Relaxed point defects in SrBiO3 (P21/c)

Each is one defect in a periodic cell, named by the atoms that it adds and removes. Nearby atoms may have rearranged, and its site needn't be the most stable one. Unless it was free, the lattice is the bulk crystal's, which may come from another functional.

One interstitial H atom (Bi8HO24Sr8, net moment 0.7 μB), relaxed in r2SCAN with the lattice free:
41
Lattice="5.9505 6.1377 0.0043 -5.9652 0.0289 8.5456 11.9808 -12.3822 -17.0976" pbc="T T T"
Sr 14.991 -6.601 -14.955
O 10.106 -11.029 -13.307
Bi 11.939 -6.24 -12.766
O 13.191 -4.351 -12.384
O 9.597 -9.538 -10.786
O 11.288 -6.516 -10.642
O 7.211 -10.582 -9.194
O 7.718 -7.381 -8.982
Bi 8.972 -9.315 -8.579
Bi 11.966 -6.212 -8.6
O 10.814 -1.805 -8.16
O 10.234 -4.955 -8
O 6.533 -5.999 -6.549
Sr 9.256 -0.466 -6.459
Sr 5.706 -9.496 -6.444
Sr 5.86 -3.471 -6.387
O 8.325 -2.845 -6.287
O 4.105 -4.895 -4.759
O 4.667 -8.053 -4.724
Bi 8.921 -3.133 -4.256
Bi 6.006 0.001 -4.228
Bi 8.913 2.992 -4.248
O 7.768 -1.404 -3.705
O 7.239 1.771 -3.636
O 3.626 -3.401 -2.228
Sr 6.056 -2.801 -2.152
Sr 2.918 -5.906 -2.146
O 5.391 -0.257 -2.098
O 1.125 -4.404 -0.494
O 1.753 -1.298 -0.506
Bi 2.954 -3.129 -0.049
Bi 5.992 -0.027 -0.037
O 4.25 1.14 0.357
O 4.759 4.337 0.588
O 1.08 0.653 2.161
H 1.632 1.472 2.209
O 2.218 3.156 2.285
O -1.345 -1.913 3.804
O 1.8 4.762 4.788
Sr -3.05 0.295 6.415
Sr 0.057 3.378 6.434

N in place of one O atom (Bi16NO47Sr16, charge -1), loosely relaxed in r2SCAN:
80
Lattice="-11.895 0 -0.0029 -5.9365 6.1284 8.4936 5.9365 6.1284 -8.4936" pbc="T T T"
Sr 3.04 5.734 -6.458
O 0.638 6.354 -6.464
O -5.403 6.376 -6.43
Sr -2.94 5.799 -6.348
O -7.088 4.3 -4.679
O -1.264 4.285 -4.713
O -1.863 7.262 -4.669
O -8.084 7.048 -4.546
Bi -0.028 6.128 -4.257
O -5.841 8.916 -4.263
Bi -8.902 9.115 -4.263
Bi -2.984 3.085 -4.242
Bi -6.103 6.168 -4.217
Bi -3.057 9.182 -4.193
O 1.163 8.11 -3.871
O -4.14 4.829 -3.76
O 1.791 4.697 -3.708
O -8.243 2.78 -2.258
O -2.384 2.893 -2.221
Sr 0.106 3.338 -2.158
Sr -5.833 3.368 -2.17
Sr -9.104 6.405 -2.175
Sr -2.943 6.308 -2.124
O -2.272 8.831 -2.071
O -8.395 8.874 -2.103
Sr 0.051 9.506 -2.149
O -6.718 5.756 -1.993
O -0.561 5.826 -2.007
Sr -6.045 9.578 -1.886
O -4.76 7.745 -0.774
O -4.809 1.769 -0.493
O -10.227 4.875 -0.451
O -4.273 4.899 -0.515
O -10.784 7.867 -0.536
O -4.219 11.094 -0.472
O -10.744 1.761 -0.432
O -10.152 11.083 -0.447
Bi -2.961 9.123 -0.057
Bi -5.932 0.029 0.011
Bi -8.825 3.111 0.007
Bi -3.026 3.089 0.049
Bi -11.879 6.132 0.022
Bi -5.951 6.126 -0.035
Bi -8.963 9.14 0.018
Bi -11.879 12.229 -0.003
O -1.715 1.158 0.405
O -7.037 10.476 0.426
O -1.127 10.47 0.436
O -7.644 1.174 0.525
O -1.695 7.319 0.497
O -7.599 7.362 0.501
O -7.046 4.425 0.627
O -1.224 4.484 0.551
Sr -11.812 2.784 1.769
O -5.254 6.493 1.948
O -11.181 6.421 2.013
O -9.448 3.332 2.087
Sr -11.991 8.878 2.146
Sr -6.059 2.729 2.231
O -3.64 3.358 2.153
Sr -8.765 5.814 2.23
Sr -2.912 5.863 2.153
Sr -6.027 8.915 2.182
O -9.555 9.438 2.252
O -3.547 9.414 2.259
O -13.668 7.472 3.703
O -7.697 7.515 3.775
O -7.187 4.135 3.933
N -12.676 3.782 4.019
Bi -5.865 6.098 4.227
Bi -11.759 6.116 4.255
Bi -14.832 9.17 4.255
O -3.91 4.959 4.609
O -9.844 5.153 4.603
O -4.655 7.939 4.736
O -10.669 8.001 4.682
O -6.48 5.905 6.435
Sr -14.926 6.461 6.38
Sr -8.919 6.504 6.412
O -12.481 5.945 6.469

N in place of one O atom (Bi16NO47Sr16, charge +1), loosely relaxed in r2SCAN:
80
Lattice="-11.895 0 -0.0029 -5.9365 6.1284 8.4936 5.9365 6.1284 -8.4936" pbc="T T T"
Bi -5.939 6.121 -8.466
Sr 2.87 5.821 -6.84
O 0.469 6.347 -6.473
O -5.322 6.394 -6.391
Sr -2.859 5.84 -6.307
N -8.095 7.046 -4.79
O -6.822 4.146 -4.558
O -1.295 4.274 -4.645
O -1.713 7.296 -4.622
Bi -5.92 6.048 -4.276
O 2.956 6.172 -4.346
Bi -8.897 3.146 -4.221
Bi 0.043 6.167 -4.188
Bi -2.973 9.161 -4.21
Bi 2.91 9.196 -4.192
O 0.997 8.18 -3.876
O -4.131 4.955 -3.845
O -4.712 7.899 -3.839
O -2.57 2.902 -2.207
Sr -5.809 3.339 -2.169
O -8.333 8.864 -2.161
O -2.44 8.902 -2.193
Sr -5.875 9.473 -2.168
O -8.196 2.774 -2.083
O -6.478 5.875 -2.058
Sr -3.078 6.402 -2.126
Sr -0.006 9.543 -2.079
Sr -0.121 3.228 -1.981
O -0.677 5.845 -2.043
Sr -8.895 6.432 -1.799
O -10.296 4.832 -0.577
O -4.795 1.662 -0.483
O -10.789 7.84 -0.48
O -4.829 7.875 -0.511
O -10.191 11.056 -0.467
O -4.267 11.052 -0.493
O -10.717 1.725 -0.419
O -4.221 4.942 -0.417
Bi -8.867 3.031 -0.035
Bi -5.925 6.125 0.028
Bi -0.032 6.095 -0.025
Bi -3.034 9.115 0.029
Bi -8.933 9.223 0.011
Bi -6.018 12.229 -0.033
Bi -3.039 3.079 0.052
O -7.719 1.146 0.436
O -1.612 1.297 0.422
O -7.712 7.258 0.41
O -1.18 4.35 0.459
O -7.085 4.412 0.526
O -1.73 7.282 0.49
O -7.104 10.459 0.491
O -1.15 10.524 0.469
Sr -11.852 2.812 2.043
O -11.274 6.24 2.004
O -5.303 6.455 2.024
Sr -11.984 8.819 2.105
O -3.627 9.537 2.121
Sr -6.075 2.748 2.214
O -9.39 3.165 2.241
O -3.608 3.277 2.214
Sr -8.805 5.772 2.199
Sr -2.902 5.803 2.165
Sr -6.028 8.919 2.177
O -9.546 9.459 2.206
O -13.802 7.495 3.743
O -13.092 4.113 3.805
O -7.778 7.443 3.79
O -7.244 4.27 3.887
Bi -11.936 6.079 4.227
Bi -8.943 9.197 4.214
Bi -5.912 6.201 4.291
O -10.613 7.936 4.629
O -10.124 4.774 4.714
O -4.006 4.87 4.729
O -4.798 8.053 4.78
Sr -9.042 6.43 6.296
O -12.56 5.819 6.447
Sr -14.962 6.495 6.376
O -6.568 5.956 6.483

N in place of one O atom (Bi16NO47Sr16, atomic moments summing to 0.7 μB), loosely relaxed in r2SCAN:
80
Lattice="-11.895 0 -0.0029 -5.9365 6.1284 8.4936 5.9365 6.1284 -8.4936" pbc="T T T"
Sr 3.053 5.76 -6.466
O 0.636 6.357 -6.466
Sr -2.938 5.813 -6.355
O -5.401 6.398 -6.433
O -1.259 4.277 -4.686
O -7.099 4.356 -4.695
O -1.865 7.253 -4.645
O -8.102 7.092 -4.538
Bi -0.03 6.109 -4.25
O -6.024 9.129 -4.307
Bi -8.894 3.049 -4.23
Bi -2.98 3.092 -4.247
Bi -6.106 6.174 -4.218
Bi 2.895 9.095 -4.24
Bi -3.053 9.178 -4.19
O -4.158 4.831 -3.778
O 1.109 8.111 -3.829
O 1.805 4.688 -3.653
O -8.197 2.758 -2.274
O -2.416 2.897 -2.216
Sr 0.096 3.323 -2.178
Sr -5.802 3.389 -2.167
Sr -2.933 6.29 -2.109
Sr -9.088 6.389 -2.126
O -2.306 8.83 -2.059
O -8.347 8.913 -2.148
Sr 0.008 9.501 -2.103
O -6.698 5.763 -1.998
O -0.546 5.829 -2.001
Sr -5.995 9.549 -1.796
O -4.742 7.73 -0.751
O -10.721 1.738 -0.467
O -4.808 1.756 -0.51
O -4.268 4.886 -0.504
O -10.756 7.855 -0.525
O -4.212 11.079 -0.47
O -10.244 4.845 -0.393
O -10.147 11.066 -0.433
Bi -5.924 0.02 0.012
Bi -8.785 3.096 -0.018
Bi -11.88 6.136 0.032
Bi -5.936 6.115 -0.025
Bi -8.944 9.149 0.018
Bi -2.95 9.117 -0.026
Bi -11.868 12.218 -0.01
Bi -3.036 3.076 0.055
O -1.683 1.172 0.388
O -7.005 10.45 0.431
O -1.117 10.465 0.426
O -7.645 1.156 0.502
O -1.23 4.475 0.546
O -7.595 7.345 0.475
O -1.678 7.328 0.51
O -7.03 4.409 0.62
Sr -11.73 2.78 1.632
O -11.187 6.42 2.036
O -5.249 6.482 1.956
O -9.397 3.282 2.082
Sr -11.981 8.899 2.145
Sr -6.099 2.707 2.241
O -3.654 3.327 2.184
Sr -8.769 5.799 2.224
Sr -2.898 5.859 2.16
Sr -6.019 8.903 2.208
O -9.534 9.445 2.237
O -3.548 9.448 2.28
O -13.647 7.508 3.682
N -12.84 3.838 3.78
O -7.712 7.512 3.79
O -7.202 4.124 3.954
Bi -5.868 6.097 4.239
Bi -11.744 6.185 4.266
O -3.92 4.947 4.617
O -9.858 5.155 4.601
O -4.642 7.924 4.723
O -10.688 8.024 4.655
O -6.474 5.896 6.436
Sr -14.924 6.447 6.397
Sr -8.906 6.487 6.416
O -12.475 5.893 6.466
